Relaxed point defects in SMg3Se2 (P-3m1)

Each is one defect in a periodic cell, named by the atoms that it adds and removes. Nearby atoms may have rearranged, and its site needn't be the most stable one. Unless it was free, the lattice is the bulk crystal's, which may come from another functional.

One S vacancy (Mg27S8Se18, charge -2), relaxed in r2SCAN+rVV10:
53
Lattice="-11.3856 0 0 -5.6928 -9.8602 0 -5.6928 3.2867 9.2994" pbc="T T T"
S -11.383 -6.613 0.002
S -7.62 -6.434 0.009
S -3.764 -6.431 0.008
Mg -5.692 -7.773 1.19
Mg -12.996 -1.11 1.314
Mg -9.772 -1.112 1.315
Mg -13.314 -7.668 1.44
Mg -9.454 -7.671 1.442
Mg -11.384 -4.395 1.467
Mg -7.585 -4.367 1.486
Mg -3.795 -4.367 1.485
Mg -5.692 -1.082 1.465
Se -15.209 -8.776 3
Se -7.56 -8.777 3.006
Se -7.612 -2.173 3.03
Se -3.77 -2.173 3.029
Se -11.385 -8.755 3.056
Se -13.279 -5.514 3.069
Se -9.489 -5.514 3.069
Se -5.691 -5.484 3.06
Se -11.384 -2.289 3.155
Mg -15.186 -6.583 4.65
Mg -13.313 -3.288 4.644
Mg -9.455 -3.288 4.644
Mg -5.692 -3.287 4.643
Mg -11.384 -0.028 4.607
Mg -7.582 0.007 4.64
Mg -3.802 0.007 4.641
Mg -18.97 -6.583 4.65
Mg -11.383 -6.548 4.681
Se -11.383 -4.288 6.136
Se -17.077 -1.092 6.231
Se -13.279 -1.06 6.22
Se -9.491 -1.062 6.222
Se -11.385 2.178 6.234
Se -18.999 -4.404 6.262
Se -15.157 -4.402 6.26
Se -15.212 2.201 6.288
Se -7.557 2.201 6.288
Mg -17.077 -5.495 7.826
Mg -18.974 -2.209 7.805
Mg -15.18 -2.207 7.804
Mg -11.385 -2.18 7.824
Mg -13.315 1.095 7.849
Mg -9.453 1.095 7.848
Mg -12.998 -5.464 7.975
Mg -9.772 -5.464 7.975
Mg -17.078 1.194 8.099
S -19.02 -6.572 9.297
S -19.006 -0.143 9.283
S -15.15 -0.143 9.283
S -11.382 0.038 9.286
S -9.442 3.286 9.295

One S vacancy (Mg27S8Se18, charge -1, atomic moments summing to 0.3 μB), relaxed in r2SCAN+rVV10:
53
Lattice="-11.3856 0 0 -5.6928 -9.8602 0 -5.6928 3.2867 9.2994" pbc="T T T"
Mg -5.69 -7.739 1.301
Mg -13.115 -1.098 1.363
Mg -9.656 -1.097 1.363
Mg -13.295 -7.666 1.454
Mg -9.474 -7.667 1.455
Mg -11.385 -4.398 1.467
Mg -7.583 -4.377 1.482
Mg -3.8 -4.378 1.481
Mg -5.692 -1.089 1.476
Se -15.196 -8.773 3.024
Se -7.573 -8.773 3.025
Se -7.606 -2.18 3.037
Se -3.777 -2.18 3.037
Se -11.384 -8.755 3.057
Se -13.282 -5.5 3.069
Se -9.486 -5.5 3.068
Se -5.691 -5.486 3.056
Se -11.385 -2.246 3.105
Mg -13.3 -3.288 4.646
Mg -9.468 -3.288 4.645
Mg -5.692 -3.288 4.644
Mg -11.385 -0.015 4.624
Mg -7.58 -0.004 4.64
Mg -3.803 -0.003 4.641
Mg -18.967 -6.572 4.651
Mg -15.188 -6.571 4.65
Mg -11.384 -6.561 4.666
Se -11.384 -4.33 6.185
Se -17.078 -1.091 6.233
Se -13.283 -1.076 6.222
Se -9.486 -1.075 6.221
Se -11.384 2.18 6.233
Se -18.99 -4.396 6.253
Se -15.164 -4.396 6.253
Se -15.196 2.198 6.266
Se -7.572 2.198 6.267
Mg -17.078 -5.487 7.814
Mg -18.969 -2.198 7.808
Mg -15.186 -2.198 7.808
Mg -11.384 -2.178 7.823
Mg -13.295 1.092 7.835
Mg -9.474 1.091 7.836
Mg -13.113 -5.478 7.927
Mg -9.653 -5.477 7.927
Mg -17.079 1.163 7.989
S -15.153 -6.574 9.294
S -17.077 -3.315 9.294
S -13.304 -3.21 9.294
S -9.463 -3.208 9.294
S -18.998 -0.081 9.296
S -15.157 -0.079 9.296
S -11.385 0.025 9.295
S -13.309 3.286 9.296

One Se vacancy (Mg27S9Se17, charge -2), relaxed in r2SCAN+rVV10:
53
Lattice="-11.3856 0 0 -5.6928 -9.8602 0 -5.6928 3.2867 9.2994" pbc="T T T"
S -11.386 -6.537 0.02
S -13.295 -9.797 0.081
S -9.478 -9.797 0.08
S -5.695 -3.372 0.117
Mg -9.5 -1.138 1.446
Mg -1.888 -1.14 1.447
Mg -5.695 -7.667 1.457
Mg -13.266 -7.64 1.468
Mg -9.508 -7.64 1.468
Mg -11.386 -4.386 1.491
Mg -7.624 -4.379 1.455
Mg -3.764 -4.378 1.454
Mg -5.693 -1.103 1.457
Se -5.693 -5.413 2.922
Se -9.473 1.036 2.96
Se -1.914 1.034 2.959
Se -13.32 -5.505 3.095
Se -9.455 -5.505 3.095
Se -11.387 -2.197 3.061
Se -7.589 -2.184 3.083
Se -3.8 -2.185 3.085
Se -5.695 1.091 3.092
Mg -17.079 -3.322 4.631
Mg -13.272 -3.297 4.64
Mg -9.502 -3.297 4.638
Mg -15.152 0.013 4.643
Mg -7.623 0.015 4.642
Mg -18.657 -6.721 4.702
Mg -15.498 -6.72 4.701
Mg -11.388 -6.576 4.653
Mg -11.387 0.363 4.739
Se -11.387 -4.396 6.247
Se -17.08 -1.089 6.227
Se -13.246 -1.058 6.214
Se -9.529 -1.058 6.217
Se -15.105 2.187 6.239
Se -7.67 2.185 6.24
Se -18.934 -4.42 6.255
Se -15.225 -4.42 6.257
Mg -17.08 -5.871 7.71
Mg -12.933 1.255 7.722
Mg -9.838 1.253 7.727
Mg -20.843 -5.496 7.835
Mg -13.316 -5.496 7.834
Mg -18.959 -2.182 7.838
Mg -15.199 -2.182 7.835
Mg -11.388 -2.164 7.845
Mg -17.079 1.085 7.822
S -11.387 -6.581 9.26
S -13.284 -3.299 9.262
S -9.491 -3.3 9.263
S -15.177 0 9.29
S -7.597 0.002 9.289

One Se vacancy (Mg27S9Se17, charge -1, atomic moments summing to 0.3 μB), relaxed in r2SCAN+rVV10:
53
Lattice="-11.3856 0 0 -5.6928 -9.8602 0 -5.6928 3.2867 9.2994" pbc="T T T"
S -13.281 -9.833 0.019
S -9.494 -9.833 0.017
S -11.386 -6.567 0
S -5.695 -3.329 0.049
Mg -13.273 -7.657 1.465
Mg -9.501 -7.656 1.464
Mg -5.694 -7.664 1.473
Mg -11.386 -4.386 1.482
Mg -7.603 -4.381 1.461
Mg -3.785 -4.38 1.461
Mg -9.495 -1.12 1.457
Mg -5.694 -1.103 1.451
Mg -1.893 -1.121 1.457
Se -5.693 -5.442 2.989
Se -9.488 1.065 3.022
Se -1.9 1.064 3.023
Se -11.387 -8.771 3.067
Se -13.316 -5.502 3.089
Se -9.458 -5.503 3.09
Se -11.387 -2.182 3.073
Se -7.587 -2.183 3.065
Se -3.801 -2.183 3.066
Mg -11.387 -6.576 4.647
Mg -13.282 -3.296 4.639
Mg -9.492 -3.295 4.638
Mg -5.694 -3.31 4.631
Mg -15.167 0.006 4.641
Mg -7.607 0.006 4.64
Mg -18.772 -6.666 4.715
Mg -15.383 -6.665 4.713
Mg -11.387 0.191 4.722
Se -18.951 -4.406 6.249
Se -15.208 -4.405 6.249
Se -11.387 -4.388 6.242
Se -17.079 -1.096 6.224
Se -13.259 -1.078 6.222
Se -9.516 -1.077 6.222
Se -15.127 2.19 6.238
Se -7.648 2.189 6.238
Mg -17.081 -5.698 7.727
Mg -13.064 1.192 7.729
Mg -9.711 1.192 7.73
Mg -20.862 -5.483 7.832
Mg -13.296 -5.483 7.831
Mg -18.968 -2.186 7.836
Mg -15.19 -2.185 7.835
Mg -11.387 -2.181 7.842
Mg -17.079 1.087 7.827
S -11.387 -6.573 9.284
S -13.282 -3.299 9.284
S -9.492 -3.3 9.285
S -15.162 0.009 9.28
S -7.611 0.008 9.28

One interstitial S atom (Mg27S10Se18, charge -2), loosely relaxed in r2SCAN+rVV10:
55
Lattice="-11.3856 0 0 -5.6928 -9.8602 0 -5.6928 3.2867 9.2994" pbc="T T T"
S -9.488 -9.842 0.01
S -11.38 -6.565 0.019
S -7.596 -6.566 0.016
S -13.277 -3.308 0.015
S -9.488 -3.303 0.011
S -5.698 -3.306 0.016
S -15.182 -8.824 0.462
Mg -13.349 -7.681 1.435
Mg -5.627 -7.674 1.433
Mg -9.485 -1.119 1.405
Mg -9.488 -7.683 1.46
Mg -11.407 -4.377 1.467
Mg -7.569 -4.376 1.465
Mg -3.794 -4.277 1.505
Mg -5.598 -1.142 1.489
Mg -1.99 -1.141 1.485
Se -11.386 -8.751 3.061
Se -7.588 -8.751 3.059
Se -13.268 -5.461 3.084
Se -9.487 -5.47 3.09
Se -5.709 -5.459 3.084
Se -15.18 -2.192 3.126
Se -11.371 -2.181 3.061
Se -7.603 -2.184 3.064
Se -9.482 1.158 3.425
Mg -18.946 -6.591 4.648
Mg -11.416 -6.59 4.646
Mg -9.488 -3.249 4.649
Mg -3.795 0.036 4.647
Mg -15.182 -6.556 4.707
Mg -13.237 -3.298 4.655
Mg -5.74 -3.299 4.658
Mg -11.367 0.019 4.671
Mg -7.605 0.018 4.673
Se -15.181 -4.364 6.249
Se -17.079 -1.105 6.244
Se -13.285 -1.105 6.241
Se -9.487 -1.097 6.224
Se -15.18 2.145 6.24
Se -11.388 2.187 6.221
Se -7.589 2.186 6.218
Se -18.953 -4.366 6.257
Se -11.411 -4.364 6.254
Mg -9.493 -5.504 7.489
Mg -9.488 1.094 7.834
Mg -17.035 -5.533 7.868
Mg -13.328 -5.535 7.865
Mg -15.181 -2.189 7.872
Mg -19.016 -2.137 7.88
Mg -11.346 -2.133 7.879
Mg -17.166 1.08 7.859
Mg -13.196 1.081 7.862
S -12.789 3.001 9.231
S -6.187 3.001 9.223
S -9.49 -2.752 9.287

One interstitial S atom (Mg27S10Se18, charge -1, atomic moments summing to 0.7 μB), loosely relaxed in r2SCAN+rVV10:
55
Lattice="-11.3856 0 0 -5.6928 -9.8602 0 -5.6928 3.2867 9.2994" pbc="T T T"
S -9.489 -9.819 0.021
S -11.378 -6.542 0.018
S -7.598 -6.541 0.017
S -3.795 -6.291 0.009
S -13.298 -3.291 0.024
S -9.486 -3.275 0.028
S -5.677 -3.289 0.025
S -15.205 -9.33 0.258
Mg -16.949 -7.797 1.373
Mg -13.419 -7.805 1.367
Mg -9.489 -7.659 1.481
Mg -11.418 -4.404 1.476
Mg -7.556 -4.404 1.476
Mg -3.793 -4.354 1.476
Mg -5.572 -1.113 1.536
Mg -2.02 -1.116 1.539
Mg -9.48 -1.331 1.662
Se -11.38 -8.741 3.078
Se -7.591 -8.74 3.075
Se -13.283 -5.479 3.07
Se -5.69 -5.48 3.069
Se -9.486 -5.445 3.104
Se -15.181 -2.192 3.122
Se -11.424 -2.185 3.096
Se -7.547 -2.189 3.1
Se -9.481 1.138 3.297
Mg -18.938 -6.591 4.632
Mg -11.422 -6.591 4.632
Mg -15.18 -6.567 4.673
Mg -17.075 -3.292 4.654
Mg -13.282 -3.29 4.652
Mg -9.488 -3.238 4.663
Mg -11.389 0.049 4.692
Mg -7.582 0.05 4.694
Mg -3.795 0.049 4.665
Se -17.065 -7.653 6.23
Se -13.299 -7.652 6.227
Se -18.916 -4.338 6.231
Se -15.181 -4.339 6.229
Se -11.443 -4.339 6.231
Se -9.487 -1.084 6.247
Se -15.18 2.178 6.242
Se -17.077 -1.067 6.265
Se -13.283 -1.066 6.263
Mg -9.485 -5.393 7.368
Mg -16.971 -5.441 7.825
Mg -13.395 -5.437 7.819
Mg -15.18 -2.151 7.874
Mg -18.992 -2.131 7.887
Mg -11.368 -2.13 7.887
Mg -17.132 1.149 7.881
Mg -9.488 1.134 7.851
Mg -13.23 1.152 7.885
S -6.279 3.15 9.245
S -12.714 3.157 9.256

One interstitial Se atom (Mg27S9Se19, charge -2), relaxed in r2SCAN+rVV10:
55
Lattice="-11.3856 0 0 -5.6928 -9.8602 0 -5.6928 3.2867 9.2994" pbc="T T T"
S -9.488 -9.834 0.014
S -11.369 -6.563 0.015
S -7.609 -6.561 0.012
S -13.27 -3.312 0.017
S -5.707 -3.309 0.016
Se -15.184 -8.828 0.467
Mg -9.488 -7.685 1.464
Mg -13.272 -7.624 1.49
Mg -5.703 -7.61 1.483
Mg -11.403 -4.377 1.466
Mg -7.571 -4.376 1.465
Mg -3.795 -4.265 1.505
Mg -9.484 -1.22 1.452
Mg -5.596 -1.143 1.486
Mg -1.992 -1.142 1.483
Se -11.374 -8.76 3.068
Se -7.596 -8.758 3.063
Se -9.488 -5.473 3.094
Se -13.264 -5.444 3.096
Se -5.712 -5.442 3.098
Se -15.18 -2.186 3.125
Se -11.388 -2.191 3.072
Se -7.585 -2.193 3.075
Se -9.483 1.161 3.448
Mg -18.946 -6.597 4.646
Mg -11.417 -6.597 4.644
Mg -9.488 -3.248 4.645
Mg -3.793 0.023 4.645
Mg -15.181 -6.554 4.718
Mg -13.254 -3.287 4.66
Mg -5.723 -3.288 4.662
Mg -11.366 0.02 4.673
Mg -7.607 0.018 4.677
Se -18.93 -4.355 6.236
Se -11.432 -4.354 6.232
Se -17.076 -1.103 6.243
Se -13.286 -1.101 6.242
Se -9.489 -1.099 6.222
Se -15.181 2.116 6.221
Se -11.391 2.186 6.215
Se -7.586 2.186 6.215
Se -15.182 -4.364 6.253
Mg -9.492 -5.506 7.38
Mg -9.488 1.097 7.838
Mg -17.034 -5.537 7.866
Mg -13.329 -5.537 7.863
Mg -15.181 -2.193 7.862
Mg -19.015 -2.135 7.878
Mg -11.349 -2.131 7.875
Mg -17.166 1.077 7.855
Mg -13.196 1.081 7.856
S -12.776 2.989 9.219
S -6.201 2.988 9.21
S -9.492 -2.727 9.275
S -15.179 -0.038 9.297

One interstitial Se atom (Mg27S9Se19, charge -1, atomic moments summing to 0.6 μB), loosely relaxed in r2SCAN+rVV10:
55
Lattice="-11.3856 0 0 -5.6928 -9.8602 0 -5.6928 3.2867 9.2994" pbc="T T T"
S -9.492 -9.817 0.021
S -11.376 -6.543 0.02
S -7.595 -6.543 0.02
S -3.791 -6.246 0.025
S -13.295 -3.296 0.025
S -9.485 -3.296 0.027
S -5.679 -3.289 0.026
Se -15.239 -9.316 0.246
Mg -16.986 -7.719 1.418
Mg -13.385 -7.747 1.402
Mg -9.488 -7.665 1.478
Mg -11.421 -4.406 1.474
Mg -7.552 -4.405 1.473
Mg -3.791 -4.332 1.477
Mg -5.567 -1.116 1.534
Mg -2.027 -1.125 1.543
Mg -9.474 -1.401 1.681
Se -11.379 -8.744 3.076
Se -7.585 -8.742 3.07
Se -13.283 -5.475 3.073
Se -5.689 -5.474 3.073
Se -9.485 -5.444 3.109
Se -15.181 -2.194 3.132
Se -11.426 -2.188 3.1
Se -7.54 -2.192 3.107
Se -9.477 1.15 3.321
Mg -18.93 -6.597 4.626
Mg -11.429 -6.597 4.626
Mg -15.179 -6.568 4.685
Mg -17.076 -3.287 4.661
Mg -13.279 -3.287 4.657
Mg -9.487 -3.231 4.665
Mg -3.792 0.039 4.658
Mg -11.381 0.053 4.694
Mg -7.586 0.053 4.696
Se -17.067 -7.652 6.227
Se -13.298 -7.653 6.219
Se -18.907 -4.331 6.229
Se -15.182 -4.333 6.229
Se -11.448 -4.333 6.228
Se -9.486 -1.084 6.247
Se -15.178 2.149 6.219
Se -17.078 -1.072 6.264
Se -13.278 -1.071 6.263
Mg -9.481 -5.42 7.26
Mg -16.97 -5.445 7.829
Mg -13.4 -5.437 7.815
Mg -15.178 -2.153 7.873
Mg -19 -2.13 7.894
Mg -11.355 -2.129 7.893
Mg -17.139 1.138 7.876
Mg -9.485 1.139 7.853
Mg -13.223 1.151 7.888
S -6.329 3.111 9.222
S -12.693 3.142 9.252

One interstitial Mg atom (Mg28S9Se18, charge +2), loosely relaxed in r2SCAN+rVV10:
55
Lattice="-11.3856 0 0 -5.6928 -9.8602 0 -5.6928 3.2867 9.2994" pbc="T T T"
Mg -5.69 -7.241 1.33
Mg -9.11 -1.312 1.33
Mg -2.274 -1.316 1.335
Mg -9.522 -7.65 1.456
Mg -13.246 -7.649 1.454
Mg -11.385 -4.427 1.457
Mg -7.594 -4.386 1.479
Mg -3.791 -4.386 1.479
Mg -5.693 -1.094 1.48
Mg -11.384 -0.009 2.257
Se -11.383 -8.771 3.056
Se -15.135 -8.736 3.07
Se -7.634 -8.741 3.08
Se -13.286 -5.48 3.057
Se -9.485 -5.481 3.057
Se -5.693 -5.442 3.102
Se -11.387 -2.259 3.08
Se -7.56 -2.213 3.108
Se -3.828 -2.215 3.109
Mg -11.385 -6.578 4.646
Mg -15.165 -6.536 4.675
Mg -7.606 -6.534 4.676
Mg -17.079 -3.289 4.704
Mg -13.308 -3.325 4.677
Mg -9.465 -3.325 4.676
Mg -7.549 -0.004 4.676
Mg -3.838 -0.006 4.677
Mg -11.392 0 5.069
Se -11.386 -4.384 6.24
Se -15.176 2.188 6.24
Se -7.594 2.19 6.24
Se -17.078 -7.624 6.255
Se -18.974 -4.379 6.254
Se -15.182 -4.38 6.255
Se -17.079 -1.102 6.257
Se -13.321 -1.122 6.259
Se -9.454 -1.118 6.253
Mg -20.853 -5.468 7.799
Mg -17.078 -5.452 7.831
Mg -13.302 -5.469 7.801
Mg -18.956 -2.203 7.83
Mg -15.203 -2.205 7.832
Mg -11.385 -2.184 7.8
Mg -17.078 1.075 7.799
Mg -13.275 1.09 7.801
Mg -9.495 1.09 7.8
S -11.382 -6.568 9.238
S -18.944 -6.557 9.273
S -15.209 -6.559 9.277
S -17.077 -3.286 9.296
S -13.307 -3.268 9.277
S -9.463 -3.265 9.273
S -15.179 -0.033 9.277
S -11.385 0 9.296
S -7.592 -0.033 9.276

One interstitial Mg atom (Mg28S9Se18, charge +1, atomic moments summing to 0.3 μB), loosely relaxed in r2SCAN+rVV10:
55
Lattice="-11.3856 0 0 -5.6928 -9.8602 0 -5.6928 3.2867 9.2994" pbc="T T T"
S -11.387 -6.593 0.015
S -5.696 -3.3 0.005
Mg -5.701 -7.054 1.28
Mg -9.186 -1.297 1.373
Mg -2.191 -1.28 1.357
Mg -13.269 -7.667 1.49
Mg -9.505 -7.668 1.488
Mg -11.388 -4.397 1.46
Mg -7.612 -4.378 1.481
Mg -3.774 -4.377 1.48
Mg -5.691 -1.097 1.487
Mg -11.385 0.327 2.145
Se -11.373 -2.099 2.988
Se -11.387 -8.774 3.063
Se -13.267 -5.455 3.069
Se -9.509 -5.454 3.063
Se -7.559 -2.236 3.1
Se -3.818 -2.234 3.093
Se -17.074 -5.411 3.152
Se -9.314 1.046 3.162
Se -2.068 1.057 3.157
Mg -15.156 -6.579 4.657
Mg -11.386 -6.594 4.656
Mg -7.615 -6.575 4.655
Mg -17.075 -3.303 4.711
Mg -13.29 -3.298 4.66
Mg -9.479 -3.304 4.663
Mg -7.526 -0.025 4.696
Mg -3.854 -0.022 4.689
Mg -11.381 -0.008 4.985
Se -11.391 -4.377 6.224
Se -15.167 2.189 6.24
Se -7.605 2.186 6.24
Se -17.079 -7.647 6.256
Se -18.983 -4.406 6.26
Se -15.171 -4.406 6.26
Se -17.073 -1.131 6.262
Se -13.306 -1.122 6.255
Se -9.469 -1.126 6.259
Mg -20.891 -5.502 7.83
Mg -17.081 -5.473 7.831
Mg -13.267 -5.507 7.831
Mg -18.957 -2.221 7.832
Mg -15.199 -2.219 7.832
Mg -11.387 -2.181 7.784
Mg -17.081 1.036 7.778
Mg -13.28 1.088 7.809
Mg -9.492 1.086 7.811
S -5.694 3.11 9.151
S -20.801 -3.253 9.256
S -13.357 -3.248 9.251
S -15.158 -0.041 9.283
S -7.614 -0.045 9.285
S -13.261 3.274 9.294
S -9.522 3.277 9.286

S in place of one Mg atom (Mg26S10Se18, charge +2), relaxed in r2SCAN+rVV10:
54
Lattice="-11.3856 0 0 -5.6928 -9.8602 0 -5.6928 3.2867 9.2994" pbc="T T T"
S -11.388 -6.588 0
S -13.274 -3.315 0.003
S -9.497 -3.315 0.003
S -11.386 -0.009 0.034
Mg -5.692 -7.661 1.449
Mg -13.237 -7.65 1.421
Mg -9.538 -7.648 1.418
Mg -11.386 -4.463 1.413
Mg -9.465 -1.119 1.447
Mg -1.922 -1.12 1.446
Mg -7.563 -4.386 1.477
Mg -3.823 -4.386 1.477
Mg -5.693 -1.127 1.471
Se -11.385 -8.759 3.033
Se -13.275 -5.489 3.039
Se -9.497 -5.49 3.039
Se -5.694 -5.508 3.066
Se -7.591 -2.203 3.056
Se -3.795 -2.202 3.057
Se -11.387 -2.107 3.148
Se -13.215 1.024 3.162
Se -9.553 1.028 3.159
Mg -13.311 -3.332 4.647
Mg -9.462 -3.331 4.646
Mg -5.693 -3.304 4.633
S -11.387 -0.016 4.647
Mg -7.539 -0.01 4.648
Mg -3.849 -0.01 4.649
Mg -15.154 -6.552 4.652
Mg -11.386 -6.579 4.664
Mg -7.618 -6.551 4.653
Se -13.215 -1.048 6.137
Se -9.555 -1.049 6.139
Se -11.386 -4.373 6.233
Se -11.386 2.089 6.154
Se -15.181 2.179 6.242
Se -7.591 2.18 6.242
Se -18.97 -4.389 6.259
Se -15.187 -4.389 6.259
Se -17.079 -1.123 6.263
Mg -20.9 -5.499 7.822
Mg -13.257 -5.499 7.821
Mg -11.385 -2.222 7.85
Mg -17.079 1.103 7.827
Mg -17.079 -5.428 7.878
Mg -18.928 -2.234 7.881
Mg -15.233 -2.236 7.883
Mg -13.307 1.099 7.853
Mg -9.465 1.099 7.852
S -18.967 -6.567 9.297
S -15.19 -6.565 9.297
S -20.861 -3.298 9.298
S -13.297 -3.298 9.298
S -11.386 -0.013 9.264

S in place of one Mg atom (Mg26S10Se18, charge -2), loosely relaxed in r2SCAN+rVV10:
54
Lattice="-11.3856 0 0 -5.6928 -9.8602 0 -5.6928 3.2867 9.2994" pbc="T T T"
S -9.607 -9.833 0.03
S -11.422 -6.531 0.025
S -9.435 -3.324 0.005
S -5.675 -3.279 0.015
S -1.876 -3.196 0.026
S -6.387 -9.122 0.596
Mg -13.352 -7.648 1.477
Mg -9.471 -7.607 1.507
Mg -7.581 -4.435 1.481
Mg -3.823 -4.448 1.483
Mg -11.369 -4.338 1.466
Mg -5.688 -1.052 1.489
Mg -9.335 -1.104 1.563
Mg -2.028 -1.029 1.576
Se -11.384 -2.132 3.042
Se -11.436 -8.713 3.088
Se -5.698 -5.474 3.066
Se -13.264 -5.431 3.101
Se -9.531 -5.403 3.119
Se -7.562 -2.202 3.079
Se -3.81 -2.206 3.077
Se -9.444 1.083 3.094
Se -2.099 1.124 3.236
Mg -15.203 -6.589 4.591
Mg -7.562 -6.569 4.605
Mg -17.059 -3.366 4.585
Mg -11.431 0.104 4.568
Mg -11.365 -6.565 4.712
Mg -13.251 -3.253 4.679
Mg -9.519 -3.224 4.684
Mg -3.829 0.022 4.691
Mg -7.653 0.067 4.657
Se -20.803 -7.668 6.196
Se -17.053 -7.647 6.245
Se -18.937 -4.351 6.204
Se -15.193 -4.37 6.22
Se -13.258 -1.087 6.235
Se -5.715 -1.108 6.215
Se -13.264 -7.6 6.328
Se -11.378 -4.365 6.311
Se -9.512 -1.059 6.253
Mg -17.064 0.977 7.749
Mg -20.701 -5.335 7.781
Mg -15.204 -2.143 7.833
Mg -13.27 1.103 7.833
Mg -17.062 -5.451 7.859
Mg -13.399 -5.335 7.905
Mg -19.003 -2.143 7.859
Mg -9.498 1.135 7.859
Mg -11.428 -2.24 7.969
S -16.351 2.934 8.979
S -20.765 -3.211 9.242
S -18.835 -6.561 9.298
S -13.495 -3.113 9.258

S in place of one Mg atom (Mg26S10Se18, charge -4), loosely relaxed in r2SCAN+rVV10:
54
Lattice="-11.3856 0 0 -5.6928 -9.8602 0 -5.6928 3.2867 9.2994" pbc="T T T"
S -11.387 -6.6 0.03
S -9.485 -3.275 0.019
S -5.696 -3.294 0.018
S -1.906 -3.273 0.021
S -7.588 -0.011 0.012
S -3.8 -0.01 0.009
S -5.69 -7.596 0.557
Mg -11.389 -4.386 1.447
Mg -13.308 -7.614 1.466
Mg -9.467 -7.613 1.465
Mg -7.618 -4.46 1.463
Mg -3.772 -4.46 1.463
Mg -9.549 -1.099 1.47
Mg -5.695 -1.1 1.5
Mg -1.841 -1.099 1.469
Se -11.387 -8.737 3.041
Se -7.619 -2.211 3.04
Se -3.773 -2.211 3.037
Se -13.246 -5.456 3.135
Se -9.531 -5.455 3.133
Se -5.696 -5.408 3.096
Se -11.387 -2.239 3.136
Se -9.426 1.063 3.077
Se -1.965 1.064 3.076
Mg -18.943 -6.594 4.598
Mg -15.218 -6.594 4.598
Mg -17.082 -3.389 4.618
Mg -15.091 0.047 4.61
Mg -11.388 0.041 4.587
Mg -7.685 0.047 4.61
Mg -11.389 -6.577 4.742
Mg -13.285 -3.299 4.746
Mg -9.494 -3.301 4.747
Se -5.695 -1.083 6.098
Se -18.958 -4.408 6.222
Se -15.208 -4.407 6.218
Se -13.265 -1.081 6.226
Se -9.512 -1.083 6.23
Se -15.153 2.178 6.215
Se -7.623 2.175 6.215
Se -11.393 -4.408 6.291
Se -11.387 2.18 6.265
Mg -18.824 -2.111 7.677
Mg -15.335 -2.112 7.678
Mg -17.081 0.956 7.702
Mg -13.319 1.077 7.848
Mg -9.457 1.077 7.849
Mg -17.08 -5.45 7.85
Mg -21.162 -5.284 8.348
Mg -11.383 -2.483 8.282
Mg -12.992 -5.286 8.358
S -20.329 -2.993 9.167
S -13.825 -2.995 9.168
S -17.079 2.725 9.19

S in place of one Mg atom (Mg26S10Se18, charge +1, atomic moments summing to 0.7 μB), relaxed in r2SCAN+rVV10:
54
Lattice="-11.3856 0 0 -5.6928 -9.8602 0 -5.6928 3.2867 9.2994" pbc="T T T"
S -7.605 -6.623 0.046
S -13.28 -3.297 0.004
S -11.389 -0.002 0.033
S -9.529 -3.284 0.052
Mg -9.507 -7.66 1.441
Mg -13.228 -7.639 1.43
Mg -11.386 -4.445 1.419
Mg -5.658 -7.681 1.468
Mg -7.572 -4.387 1.469
Mg -3.817 -4.389 1.474
Mg -9.455 -1.084 1.464
Mg -5.693 -1.116 1.465
Mg -1.917 -1.123 1.462
Se -11.325 -8.76 3.04
Se -15.046 -8.706 2.957
Se -9.493 -5.484 3.052
Se -5.697 -5.52 3.059
Se -13.248 -5.432 3.05
Se -7.582 -2.203 3.052
Se -3.803 -2.205 3.063
Se -11.388 -2.079 3.169
Se -13.206 1.004 3.184
Mg -15.149 -6.593 4.617
Mg -17.079 -3.309 4.639
Mg -9.466 -3.313 4.643
S -11.38 -0.019 4.64
Mg -7.563 0.019 4.602
Mg -11.386 -6.573 4.66
Mg -7.61 -6.573 4.658
Mg -13.321 -3.292 4.687
Mg -15.211 -0.039 4.696
Se -9.566 -1.028 6.115
Se -11.386 2.067 6.141
Se -15.216 -4.45 6.247
Se -18.974 -4.397 6.246
Se -11.383 -4.362 6.239
Se -15.191 2.182 6.246
Se -7.582 2.183 6.236
Se -13.415 -1.171 6.34
Se -5.759 -1.121 6.258
Mg -20.893 -5.493 7.829
Mg -13.262 -5.494 7.824
Mg -11.421 -2.201 7.833
Mg -17.08 1.094 7.833
Mg -13.315 1.067 7.834
Mg -9.473 1.104 7.833
Mg -17.079 -5.454 7.868
Mg -18.957 -2.226 7.859
Mg -15.238 -2.244 7.867
S -17.079 -3.303 9.298
S -9.474 -3.26 9.254
S -11.382 -0.02 9.265
S -13.247 3.263 9.252
S -9.49 3.274 9.296

S in place of one Mg atom (Mg26S10Se18, charge -1, atomic moments summing to 0.7 μB), loosely relaxed in r2SCAN+rVV10:
54
Lattice="-11.3856 0 0 -5.6928 -9.8602 0 -5.6928 3.2867 9.2994" pbc="T T T"
S -13.162 -9.849 0.006
S -9.598 -9.829 0.022
S -11.426 -6.53 0.022
S -9.446 -3.3 0.007
S -5.68 -3.277 0.016
S -1.886 -3.205 0.023
S -6.385 -8.996 0.625
Mg -13.344 -7.64 1.488
Mg -9.529 -7.574 1.47
Mg -3.819 -4.453 1.479
Mg -7.575 -4.43 1.484
Mg -11.37 -4.332 1.475
Mg -5.692 -1.061 1.487
Mg -2.055 -1.083 1.508
Mg -9.299 -1.11 1.606
Se -11.397 -2.111 3.036
Se -11.396 -8.728 3.097
Se -7.721 -8.704 3.149
Se -5.684 -5.472 3.055
Se -13.254 -5.432 3.1
Se -9.524 -5.409 3.118
Se -7.549 -2.211 3.097
Se -3.807 -2.205 3.069
Se -9.429 1.08 3.113
Mg -15.196 -6.584 4.59
Mg -7.522 -6.497 4.61
Mg -17.063 -3.372 4.583
Mg -11.37 0.072 4.629
Mg -11.38 -6.56 4.699
Mg -13.246 -3.261 4.675
Mg -9.523 -3.231 4.683
Mg -15.221 -0.051 4.672
Mg -7.636 0.057 4.668
Se -17.063 -7.644 6.238
Se -18.947 -4.352 6.214
Se -15.204 -4.364 6.205
Se -13.263 -1.076 6.215
Se -5.725 -1.118 6.215
Se -15.105 2.178 6.173
Se -13.262 -7.601 6.339
Se -11.378 -4.383 6.329
Se -9.505 -1.071 6.262
Mg -20.697 -5.326 7.825
Mg -15.22 -2.135 7.82
Mg -17.09 0.947 7.757
Mg -13.257 1.098 7.844
Mg -9.509 1.127 7.847
Mg -17.075 -5.45 7.851
Mg -13.447 -5.334 7.858
Mg -19.006 -2.161 7.858
Mg -11.413 -2.235 7.962
S -16.418 2.928 9.066
S -13.504 -3.12 9.244
S -20.764 -3.22 9.256
